Relaxed structures from a DFT study of interstitial H near the interface of amorphous HfO2 on amorphous In3GaZn2O8

They can include metastable forms and reference structures, such as a clean host or a free molecule. Learned potentials proposed many of the starting structures, and made any amorphous part.

A periodic cell (Ga10HHf40In30O160Zn20, charge -1), relaxed in r2SCAN:
261
Lattice="11 0 0 0 11 0 0 0 26.6804" pbc="T T T"
O 4.351 5.771 0.322
In 1.728 9.28 0.274
O 5.068 0.062 0.544
O 3.471 8.285 0.73
Ga 0.823 4.115 0.771
O 10.505 5.427 0.93
In 9.613 1.862 0.966
Zn 5.056 1.926 1.113
O 0.41 7.806 1.146
O 7.004 5.323 1.428
Zn 6.9 7.41 1.431
O 7.415 9.681 1.487
O 8.847 7.362 1.592
In 9.601 9.412 1.802
O 0.584 2.641 1.94
O 0.688 10.235 1.908
In 1.871 0.976 1.997
O 1.941 5.082 1.996
In 4.864 9.523 1.95
In 3.656 6.53 2.105
Zn 7.206 0.448 2.265
In 8.881 5.277 2.342
O 3.562 2.177 2.439
Ga 0.73 6.478 2.429
O 9.225 0.429 2.491
O 6.426 2.3 2.525
Zn 5.942 4.145 2.476
O 9.136 3.212 2.763
O 5.38 7.626 2.767
O 3.121 10.424 2.926
Zn 3.022 3.826 3.292
O 2.118 7.363 3.306
O 4.597 5.037 3.462
O 5.775 10.726 3.535
O 10.5 5.931 3.678
In 1.524 9.271 3.697
Zn 4.231 0.863 3.841
O 10.249 9.089 3.888
Zn 7.759 2.436 3.979
In 10.993 3.374 3.995
O 7.874 5.607 4.237
O 0.688 1.258 4.263
In 9.931 0.123 4.521
In 5.757 6.577 4.669
In 9.225 7.373 4.668
O 1.851 3.951 4.784
O 7.992 0.684 4.944
O 7.272 8.091 4.862
In 6.623 9.939 5.305
O 3.484 1.325 5.501
O 9.769 3.619 5.633
O 7.034 3.079 5.684
O 3.822 6.895 5.66
O 1.836 9.313 5.75
Ga 8.068 4.635 5.857
In 1.528 1.101 6.234
In 2.605 5.247 6.229
O 4.73 9.689 6.308
O 6.304 5.5 6.365
O 10.638 0.006 6.515
Ga 3.337 8.454 6.501
O 9.89 7.908 6.55
Ga 4.247 0.384 6.911
Zn 5.486 3.559 6.869
In 7.613 1.4 6.964
Zn 0.309 9.14 6.973
O 7.446 10.322 7.192
O 5.557 1.541 7.413
O 8.813 5.279 7.442
O 3.821 4.21 7.498
O 0.988 5.495 7.454
In 10.563 3.933 7.67
O 2.719 0.249 7.899
O 0.841 2.212 7.908
Ga 9.127 7.018 7.929
O 9.074 2.28 8.073
Zn 6.346 6.013 8.188
O 2.82 8.053 8.223
In 10.295 0.536 8.568
O 7.518 7.511 8.73
O 6.335 4.026 8.794
O 0.483 9.722 8.847
Zn 1.46 6.68 8.953
In 7.011 9.617 9.078
Zn 2.109 1.873 9.348
O 10.398 6.974 9.27
Zn 5.425 1.257 9.429
In 2.639 9.73 9.517
In 4.314 4.395 9.562
O 4.981 10.332 9.57
O 7.294 1.159 9.708
O 9.035 9.976 9.706
In 8.016 3.291 9.763
O 10.028 4.169 9.791
O 5.264 6.369 9.837
O 3.974 2.372 9.861
O 2.637 5.585 10.184
Ga 10.488 8.744 10.227
O 10.415 1.146 10.528
O 2.299 0.381 10.738
Ga 9.768 5.834 10.745
O 1.347 7.979 10.657
In 6.985 7.004 11.025
O 1.63 2.877 11.131
In 3.734 7.12 11.117
O 7.973 5.184 11.157
O 6.651 9.039 11.15
In 8.524 0.49 11.268
O 9.13 7.583 11.312
O 3.571 9.097 11.545
Ga 5.165 10.068 11.571
In 10.604 2.945 11.671
Zn 0.747 0.301 11.837
O 8.495 2.619 11.783
In 3.557 1.849 11.908
O 4.072 4.016 12.027
In 2.019 4.696 12.039
O 10.763 9.614 12.023
O 10.854 5.18 12.121
O 5.441 0.841 12.212
O 5.374 6.725 12.559
In 1.319 8.285 12.733
Zn 8.021 4.14 12.894
O 8.028 10.604 13.036
O 2.551 6.482 13.084
In 9.104 8.719 13.087
O 10.81 1.351 13.19
Ga 4.97 5.04 13.233
O 2.656 0.953 13.568
O 5.235 9.819 13.695
O 1.162 3.768 13.819
O 6.384 4.056 13.801
O 10.701 7.43 13.823
O 7.686 7.636 14.066
Zn 5.824 7.991 14.055
Hf 6.375 0.4 14.217
Hf 10.955 5.485 14.282
O 9.215 4.448 14.376
Zn 3.382 10.322 14.358
O 2.343 8.701 14.484
Hf 1.205 1.914 14.703
Zn 9.881 0.56 14.837
O 4.291 5.234 14.955
O 5.196 1.911 15.118
Hf 3.066 6.918 15.248
O 8.106 0.455 15.377
O 0.611 10.879 15.461
Zn 8.25 6.726 15.607
O 10.47 2.361 15.707
O 1.461 5.663 15.685
O 4.829 7.935 15.738
Hf 5.79 3.902 15.783
O 2.479 2.326 16.227
O 9.969 5.942 16.153
O 5.916 10.783 16.201
O 3.191 10.63 16.327
O 7.476 2.827 16.368
Hf 9.27 3.812 16.407
O 6.861 5.503 16.397
Hf 4.334 1.183 16.868
Hf 1.451 9.659 16.908
O 2.191 7.623 16.956
O 7.64 7.994 17.071
Hf 5.808 8.962 17.219
Hf 7.79 0.928 17.307
O 4.612 3.451 17.358
Hf 0.584 6.36 17.489
O 10.751 8.283 17.456
O 0.119 4.13 17.56
O 9.496 10.739 17.668
Hf 2.015 3.341 17.881
O 9.219 2.148 18.249
O 8.648 4.729 18.159
O 5.96 1.368 18.313
H 2.688 9.269 18.338
Hf 7.084 6.055 18.361
Hf 9.037 8.865 18.396
O 5.318 7.485 18.508
O 1.174 10.875 18.53
O 4.7 10.058 18.606
O 7.282 10.121 18.567
O 3.336 1.912 18.685
O 2.16 5.196 18.69
O 0.865 2.288 19.205
Hf 10.428 0.651 19.267
Hf 5.199 3.05 19.438
Hf 10.061 3.77 19.427
O 6.003 4.831 19.357
O 10.712 5.96 19.472
O 8.34 7.234 19.516
Hf 3.743 8.366 19.567
O 1.576 7.847 19.913
O 10.004 9.555 20.055
Hf 5.974 10.907 20.068
Hf 2.445 0.794 20.151
O 6.782 2.388 20.519
Hf 1.565 5.891 20.591
O 3.673 6.596 20.644
O 9.755 2.075 20.732
O 8.652 4.584 20.679
O 4.479 1.14 20.763
O 2.723 9.888 20.876
O 5.104 9.204 21.019
O 0.575 0.305 21.062
O 4.289 3.758 21.15
O 0.399 4.126 21.103
Hf 9.331 6.389 21.137
Hf 0.713 9.169 21.251
O 7.395 10.729 21.437
O 2.263 2.047 21.773
O 0.105 7.054 21.917
Hf 7.514 3.485 21.954
Hf 0.261 2.269 22.1
O 8.056 7.644 22.106
Hf 4.411 5.566 22.213
O 6.432 5.219 22.396
O 2.273 5.699 22.515
Hf 4.136 2.241 22.669
Hf 3.901 9.251 22.686
Hf 8.226 9.553 22.692
O 1.972 8.634 22.894
O 10.232 9.443 22.85
O 8.894 5.396 23.071
O 4.178 0.151 23.18
O 6.198 2.412 23.263
O 8.91 2.653 23.288
O 4.793 7.435 23.3
O 4.038 4.125 23.634
O 0.593 0.734 23.762
Hf 7.291 6.6 23.797
Hf 1.35 6.899 23.805
O 0.429 3.322 23.861
O 7.284 8.665 24.292
O 8.616 10.951 24.29
O 3.213 1.944 24.618
Hf 9.71 4.274 24.576
Hf 7.527 1.744 24.681
Hf 10.515 10.299 24.724
O 6.138 0.229 24.941
O 10.955 5.95 24.933
O 3.779 9.282 24.902
O 5.783 5.845 25.004
O 2.81 6.345 25.051
Hf 4.131 0.216 25.306
Hf 1.159 1.952 25.29
O 0.582 8.545 25.272
O 8.035 3.539 25.509
O 8.444 6.257 25.486
Hf 3.837 4.341 25.599
Hf 4.497 7.414 25.579
Hf 7.283 9.923 26.085
O 10.841 0.614 26.242
O 10.584 3.165 26.231
O 9.288 9.179 26.241
O 2.154 3.563 26.315
Zn 6.734 4.706 26.31
O 5.28 3.178 26.365
Hf 10.048 7.151 26.367
O 2.38 0.353 26.535
O 6.031 8.332 26.586
O 7.919 0.996 26.662

A periodic cell (Ga10HHf40In30O160Zn20, charge -1), relaxed in r2SCAN:
261
Lattice="11 0 0 0 11 0 0 0 26.6804" pbc="T T T"
O 4.318 5.753 0.347
In 1.726 9.233 0.266
O 5.013 0.027 0.52
Ga 0.834 4.076 0.747
O 3.489 8.27 0.738
In 9.615 1.834 0.932
O 10.515 5.394 0.947
Zn 5.016 1.877 1.081
O 0.406 7.771 1.142
O 7.002 5.288 1.411
Zn 6.892 7.373 1.375
O 7.372 9.639 1.433
O 8.839 7.337 1.604
In 9.587 9.384 1.796
In 1.873 0.945 1.944
O 0.57 2.604 1.915
O 0.685 10.208 1.902
O 1.935 5.039 2.001
In 4.878 9.511 1.954
In 3.646 6.513 2.125
Zn 7.192 0.431 2.17
In 8.867 5.258 2.347
O 3.543 2.157 2.428
Zn 5.887 4.116 2.404
Ga 0.72 6.439 2.418
O 9.201 0.4 2.464
O 6.413 2.275 2.483
O 5.394 7.603 2.747
O 9.126 3.192 2.767
O 3.121 10.405 2.925
Zn 3.013 3.798 3.303
O 2.101 7.332 3.312
O 4.595 5.014 3.468
O 5.789 10.726 3.522
O 10.495 5.912 3.685
In 1.523 9.251 3.691
Zn 4.228 0.848 3.822
O 10.246 9.091 3.89
Zn 7.711 2.419 3.952
In 10.982 3.382 3.98
O 7.879 5.624 4.245
O 0.672 1.279 4.261
In 9.93 0.132 4.501
In 5.774 6.573 4.654
In 9.228 7.377 4.67
O 1.845 3.937 4.805
O 7.274 8.101 4.882
O 7.999 0.699 4.952
In 6.635 9.958 5.303
O 3.49 1.355 5.477
O 9.787 3.658 5.645
O 7.042 3.098 5.676
O 3.838 6.917 5.663
O 1.841 9.309 5.747
Ga 8.084 4.648 5.857
In 1.53 1.167 6.218
In 2.609 5.271 6.214
O 4.736 9.723 6.308
O 6.312 5.516 6.371
O 10.647 0.046 6.513
Ga 3.351 8.478 6.505
O 9.899 7.938 6.552
Ga 4.251 0.424 6.888
Zn 5.494 3.6 6.874
In 7.626 1.434 6.963
Zn 0.314 9.18 6.968
O 7.446 10.358 7.2
O 5.56 1.58 7.41
O 8.817 5.318 7.45
O 3.823 4.249 7.507
O 1.013 5.543 7.468
In 10.578 3.986 7.664
O 2.727 0.307 7.886
O 0.853 2.265 7.914
Ga 9.151 7.055 7.942
O 9.077 2.332 8.086
Zn 6.365 6.07 8.181
O 2.846 8.102 8.243
In 10.319 0.584 8.56
O 6.337 4.086 8.807
O 7.544 7.559 8.752
O 0.5 9.766 8.848
Zn 1.483 6.734 8.965
In 7.03 9.68 9.092
Zn 2.137 1.941 9.342
O 10.422 7.026 9.285
Zn 5.418 1.307 9.418
In 2.646 9.797 9.511
In 4.316 4.47 9.565
O 4.972 10.377 9.592
O 7.288 1.195 9.703
O 9.061 10.031 9.725
In 8.02 3.36 9.758
O 10.052 4.245 9.795
O 5.284 6.438 9.837
O 3.992 2.446 9.873
O 2.657 5.665 10.228
Ga 10.522 8.805 10.251
O 10.441 1.206 10.516
O 2.32 0.458 10.722
O 1.355 8.039 10.69
Ga 9.814 5.911 10.781
In 7.027 7.071 11.011
In 3.776 7.2 11.131
O 1.666 2.971 11.179
O 8.019 5.261 11.173
O 6.664 9.103 11.163
In 8.54 0.562 11.252
O 9.18 7.666 11.337
In 10.615 3.039 11.59
O 3.559 9.167 11.609
Ga 5.168 10.131 11.573
Zn 0.783 0.394 11.849
O 8.501 2.691 11.765
In 3.574 1.926 11.917
O 4.079 4.092 12.062
In 2.044 4.799 12.103
O 10.821 9.7 12.069
O 5.445 0.895 12.23
O 10.889 5.245 12.173
O 5.431 6.781 12.554
In 1.368 8.357 12.775
Zn 8.072 4.216 12.917
O 8.095 10.7 13.049
O 10.842 1.526 13.147
In 9.157 8.799 13.114
O 2.627 6.609 13.157
Ga 5.002 5.114 13.251
O 2.621 0.99 13.543
O 5.253 9.853 13.68
O 6.402 4.083 13.78
O 10.744 7.51 13.865
O 1.269 3.946 13.96
Zn 5.91 8.043 14.03
O 7.763 7.702 14.098
Hf 6.386 0.434 14.231
Zn 3.418 10.369 14.3
O 9.254 4.548 14.399
Hf 10.994 5.598 14.389
Zn 9.808 0.738 14.673
Hf 1.219 2.048 14.686
O 2.273 8.774 14.656
O 4.318 5.31 14.978
O 5.208 1.926 15.103
O 8.102 0.506 15.387
Hf 3.168 7.016 15.354
O 0.49 10.928 15.358
O 10.494 2.429 15.667
Zn 8.33 6.818 15.672
O 4.927 7.995 15.707
Hf 5.827 3.914 15.761
O 1.51 5.952 15.838
O 2.496 2.384 16.221
O 10.015 5.971 16.243
O 3.163 10.714 16.235
O 5.921 10.776 16.204
O 6.915 5.511 16.337
O 7.486 2.843 16.36
Hf 9.288 3.863 16.434
Hf 1.4 9.752 16.652
Hf 4.344 1.202 16.858
O 7.72 8.052 17.101
Hf 7.784 0.953 17.318
O 4.66 3.457 17.35
O 2.507 7.871 17.289
Hf 5.869 8.958 17.25
O 10.786 8.32 17.446
O 0.175 4.171 17.58
Hf 0.654 6.464 17.68
O 9.397 10.719 17.727
Hf 2.077 3.389 17.892
O 9.296 2.176 18.133
O 8.602 4.669 18.182
O 5.951 1.295 18.309
Hf 6.995 5.996 18.332
O 1.405 10.84 18.34
O 5.283 7.395 18.42
O 4.515 9.938 18.533
Hf 9.083 8.829 18.583
O 7.235 10.019 18.648
O 3.388 1.912 18.675
O 2.208 5.237 18.732
Hf 10.579 0.709 19.078
O 0.96 2.241 19.116
Hf 10.038 3.772 19.427
O 5.963 4.806 19.421
O 8.223 7.092 19.425
Hf 3.581 8.183 19.368
H 10.684 9.791 19.356
Hf 5.222 2.99 19.452
O 10.669 5.911 19.502
O 1.46 7.722 19.746
Hf 2.5 0.69 20.084
Hf 5.924 10.727 20.099
O 6.825 2.396 20.489
O 9.818 1.995 20.612
O 4.501 1.066 20.735
O 8.704 4.568 20.732
Hf 1.517 5.792 20.673
O 3.626 6.633 20.682
O 9.558 8.658 20.686
O 2.69 9.737 20.684
O 0.536 0.181 20.946
O 5.074 9.066 20.919
O 0.488 4.003 21.042
O 4.238 3.685 21.136
Hf 9.251 6.481 21.136
Hf 0.599 9.068 21.182
O 7.352 10.645 21.46
O 2.254 1.89 21.737
Hf 7.508 3.478 21.948
O 0.126 6.883 21.957
Hf 0.258 2.158 22.064
O 7.758 7.49 22.079
Hf 4.4 5.483 22.205
O 6.388 5.119 22.442
Hf 8.337 9.37 22.517
O 2.294 5.63 22.552
Hf 3.89 9.119 22.58
Hf 4.13 2.146 22.652
O 1.953 8.549 22.757
O 10.341 9.355 22.916
O 4.17 0.018 23.111
O 8.864 5.408 23.104
O 6.193 2.308 23.216
O 8.939 2.602 23.204
O 4.811 7.369 23.306
O 4.037 4.035 23.627
O 0.567 0.695 23.725
O 0.436 3.27 23.805
Hf 7.24 6.537 23.845
Hf 1.332 6.874 23.807
O 8.633 10.877 24.207
O 7.47 8.586 24.261
Hf 9.716 4.213 24.523
Hf 7.544 1.637 24.598
O 3.209 1.825 24.567
Hf 10.504 10.255 24.73
O 6.131 0.139 24.914
O 10.935 5.907 24.923
O 3.701 9.186 24.86
O 5.721 5.75 25.025
O 2.789 6.283 25.053
Hf 1.165 1.915 25.247
Hf 4.115 0.101 25.256
O 0.606 8.492 25.26
O 8.026 3.453 25.413
Hf 3.859 4.326 25.594
O 8.412 6.182 25.561
Hf 4.456 7.366 25.589
Hf 7.32 9.842 26.004
O 10.852 0.61 26.224
O 10.587 3.157 26.199
O 2.171 3.506 26.291
Zn 6.79 4.637 26.29
O 9.329 9.15 26.26
O 5.276 3.174 26.399
Hf 10.04 7.091 26.366
O 2.37 0.292 26.501
O 6.067 8.258 26.473
O 7.938 0.937 26.604

A periodic cell (Ga10HHf40In30O160Zn20, charge -1), relaxed in r2SCAN:
261
Lattice="11 0 0 0 11 0 0 0 26.6804" pbc="T T T"
In 1.69 9.255 0.239
O 4.281 5.754 0.356
O 5.035 0.025 0.521
Ga 0.834 4.083 0.729
O 3.435 8.276 0.747
In 9.622 1.838 0.931
O 10.49 5.394 0.897
Zn 5.041 1.887 1.071
O 0.364 7.802 1.118
O 6.979 5.316 1.426
Zn 6.887 7.404 1.394
O 7.393 9.649 1.464
O 8.832 7.346 1.612
In 9.593 9.393 1.781
O 0.565 2.613 1.905
O 0.684 10.226 1.893
In 1.874 0.959 1.969
O 1.909 5.053 1.987
In 4.851 9.514 1.952
In 3.626 6.523 2.137
Zn 7.201 0.436 2.215
In 8.858 5.264 2.334
O 3.552 2.171 2.416
Zn 5.886 4.127 2.423
Ga 0.694 6.46 2.384
O 9.214 0.413 2.469
O 6.402 2.286 2.503
O 9.124 3.201 2.758
O 5.368 7.616 2.76
O 3.115 10.421 2.938
Zn 3.004 3.807 3.292
O 2.067 7.34 3.301
O 4.58 5.024 3.471
O 5.78 10.726 3.525
O 10.486 5.913 3.659
In 1.514 9.261 3.69
Zn 4.235 0.868 3.824
O 10.245 9.099 3.883
Zn 7.72 2.435 3.958
In 10.976 3.399 3.974
O 7.871 5.627 4.24
O 0.673 1.289 4.259
In 9.929 0.138 4.502
In 5.763 6.584 4.657
In 9.222 7.382 4.655
O 1.84 3.948 4.793
O 7.994 0.703 4.948
O 7.269 8.106 4.878
In 6.627 9.96 5.306
O 3.487 1.359 5.48
O 9.779 3.662 5.639
O 7.035 3.103 5.678
O 3.822 6.925 5.659
O 1.832 9.316 5.747
Ga 8.074 4.656 5.855
In 1.526 1.168 6.22
In 2.597 5.277 6.211
O 4.729 9.724 6.315
O 6.301 5.522 6.369
O 10.642 0.049 6.513
O 9.892 7.933 6.543
Ga 3.339 8.483 6.509
Ga 4.246 0.426 6.895
Zn 5.486 3.602 6.871
In 7.617 1.438 6.964
Zn 0.303 9.179 6.968
O 7.441 10.362 7.202
O 5.553 1.584 7.416
O 8.806 5.316 7.449
O 3.812 4.25 7.499
O 1.005 5.538 7.47
In 10.566 3.985 7.665
O 2.718 0.308 7.887
O 0.845 2.266 7.916
Ga 9.14 7.056 7.935
O 9.069 2.333 8.086
Zn 6.357 6.071 8.18
O 2.829 8.101 8.245
In 10.308 0.584 8.562
O 7.534 7.561 8.748
O 6.327 4.088 8.803
O 0.487 9.763 8.851
Zn 1.467 6.729 8.972
In 7.019 9.676 9.093
O 10.407 7.021 9.279
Zn 5.409 1.317 9.428
Zn 2.124 1.945 9.35
In 2.632 9.798 9.511
In 4.302 4.473 9.554
O 4.966 10.386 9.583
O 7.28 1.21 9.711
O 9.047 10.034 9.73
In 8.007 3.363 9.764
O 10.037 4.245 9.798
O 5.27 6.435 9.831
O 3.978 2.455 9.884
O 2.643 5.653 10.238
Ga 10.508 8.8 10.253
O 10.43 1.206 10.517
O 2.305 0.46 10.724
O 1.324 8.019 10.7
Ga 9.8 5.911 10.785
In 7.01 7.062 11.018
In 3.763 7.188 11.133
O 1.648 2.974 11.187
O 8.005 5.258 11.18
O 6.635 9.09 11.159
In 8.531 0.567 11.257
O 9.17 7.668 11.329
In 10.599 3.039 11.591
O 3.537 9.16 11.579
Ga 5.144 10.132 11.562
O 8.484 2.699 11.781
Zn 0.773 0.393 11.862
In 3.554 1.932 11.931
O 4.056 4.081 12.11
In 2.024 4.797 12.121
O 10.814 9.696 12.08
O 5.425 0.897 12.217
O 10.86 5.241 12.189
O 5.402 6.757 12.547
In 1.346 8.339 12.784
Zn 8.06 4.218 12.935
O 8.07 10.686 13.04
O 10.798 1.518 13.145
In 9.142 8.795 13.109
O 2.619 6.605 13.166
Ga 4.989 5.1 13.289
O 2.579 1.006 13.546
O 5.207 9.855 13.654
O 6.409 4.119 13.848
O 10.719 7.503 13.883
O 1.226 3.951 13.97
O 7.732 7.659 14.026
Zn 5.889 8.059 13.98
Hf 6.362 0.431 14.22
Zn 3.384 10.39 14.303
Hf 10.964 5.591 14.418
O 9.173 4.645 14.455
Zn 9.768 0.749 14.683
Hf 1.149 2.047 14.702
O 2.254 8.774 14.668
O 4.34 5.321 15.029
O 5.235 1.942 15.081
O 8.071 0.477 15.389
Hf 3.167 7.008 15.362
O 0.494 10.975 15.358
O 10.387 2.48 15.644
Zn 8.271 6.681 15.553
O 4.939 7.975 15.674
Hf 5.844 3.927 15.831
O 1.5 5.953 15.833
O 2.421 2.317 16.229
O 3.153 10.712 16.247
O 5.86 10.758 16.16
O 10.007 5.957 16.317
O 7.483 2.814 16.435
Hf 9.239 3.908 16.528
O 7.067 5.405 16.465
Hf 1.395 9.748 16.62
Hf 4.369 1.197 16.835
O 7.675 7.992 16.97
Hf 5.859 8.945 17.192
Hf 7.833 0.945 17.333
O 4.543 3.347 17.257
O 2.612 7.834 17.294
O 10.894 8.303 17.286
O 0.2 4.111 17.581
O 9.572 10.739 17.564
Hf 0.686 6.403 17.687
Hf 2.103 3.316 17.903
Hf 9.122 8.857 18.19
O 5.987 1.291 18.316
O 9.284 2.085 18.256
O 8.657 4.62 18.39
O 1.391 10.63 18.442
Hf 7.112 6.041 18.491
O 5.405 7.452 18.491
O 4.509 9.915 18.539
O 7.287 10.062 18.474
O 3.414 1.849 18.686
O 2.237 5.217 18.682
O 0.956 2.092 19.049
O 5.726 4.816 19.002
Hf 10.573 0.533 19.189
Hf 3.594 8.121 19.308
Hf 5.248 2.998 19.426
O 8.556 7.333 19.372
Hf 10.17 3.606 19.463
O 10.723 5.796 19.514
O 1.462 7.691 19.666
O 10.086 9.537 19.892
Hf 5.957 10.658 20.029
Hf 2.599 0.583 20.057
H 7.416 5.677 20.43
O 6.906 2.699 20.456
Hf 1.53 5.752 20.637
O 4.629 1.024 20.733
O 9.957 1.844 20.695
O 3.611 6.607 20.67
O 2.779 9.608 20.7
O 0.768 3.871 20.943
O 0.751 0.124 20.975
Hf 9.192 6.305 21.011
O 5.179 9.052 20.971
O 4.299 3.695 21.137
O 9.179 4.302 21.054
Hf 0.701 9.024 21.143
O 7.428 10.724 21.332
O 2.4 1.825 21.692
O 0.067 6.96 21.853
Hf 0.438 2.091 22.042
Hf 7.523 3.62 22.036
O 8.044 7.616 22.104
Hf 4.338 5.479 22.23
O 6.31 5.216 22.475
Hf 4.203 2.132 22.645
O 2.229 5.636 22.552
Hf 3.918 9.108 22.576
Hf 8.202 9.537 22.633
O 1.951 8.554 22.8
O 10.213 9.422 22.757
O 4.221 0 23.113
O 6.223 2.383 23.236
O 8.691 5.337 23.194
O 8.883 2.595 23.315
O 4.795 7.364 23.309
O 3.997 4.026 23.633
O 0.646 0.646 23.715
O 0.458 3.221 23.774
Hf 7.178 6.635 23.809
Hf 1.292 6.88 23.797
O 7.225 8.707 24.239
O 8.603 10.925 24.252
O 3.224 1.808 24.546
Hf 9.736 4.147 24.498
Hf 7.523 1.724 24.68
Hf 10.497 10.254 24.658
O 6.119 0.216 24.934
O 10.848 5.916 24.867
O 3.684 9.193 24.872
O 5.695 5.785 25.043
O 2.747 6.315 25.05
O 0.552 8.502 25.222
Hf 4.116 0.103 25.254
Hf 1.192 1.883 25.258
O 8.085 3.502 25.549
Hf 3.874 4.324 25.602
O 8.286 6.398 25.561
Hf 4.423 7.381 25.614
Hf 7.272 9.895 26.053
O 10.833 0.571 26.176
O 10.627 3.122 26.178
O 9.277 9.165 26.216
O 2.185 3.495 26.288
Zn 6.803 4.727 26.284
Hf 9.982 7.112 26.338
O 5.306 3.165 26.36
O 2.368 0.318 26.509
O 5.997 8.314 26.546
O 7.918 0.955 26.657
